Relaxed crystal structures

Ba2MgMoO6 (Fm-3m), relaxed in PBE:
{"group": "Fm-3m", "cell": {"a": 8.158}, "sites": [["Ba", "8c", 0.25, 0.25, 0.25], ["Mg", "4b", 0.5, 0.5, 0.5], ["Mo", "4a", 0, 0, 0], ["O", "24e", 0.2379, 0, 0]]}

Na2MgMoO5 (P4/nmm), relaxed in r2SCAN:
{"group": "P4/nmm", "origin": 2, "cell": {"a": 6.855, "c": 5.149}, "sites": [["Na", "4e", 0, 0, 0.5], ["Mg", "2a", 0.75, 0.25, 0], ["Mo", "2c", 0.25, 0.25, 0.097], ["O", "2c", 0.25, 0.25, 0.7555], ["O", "8i", 0.25, 0.5126, 0.2065]]}
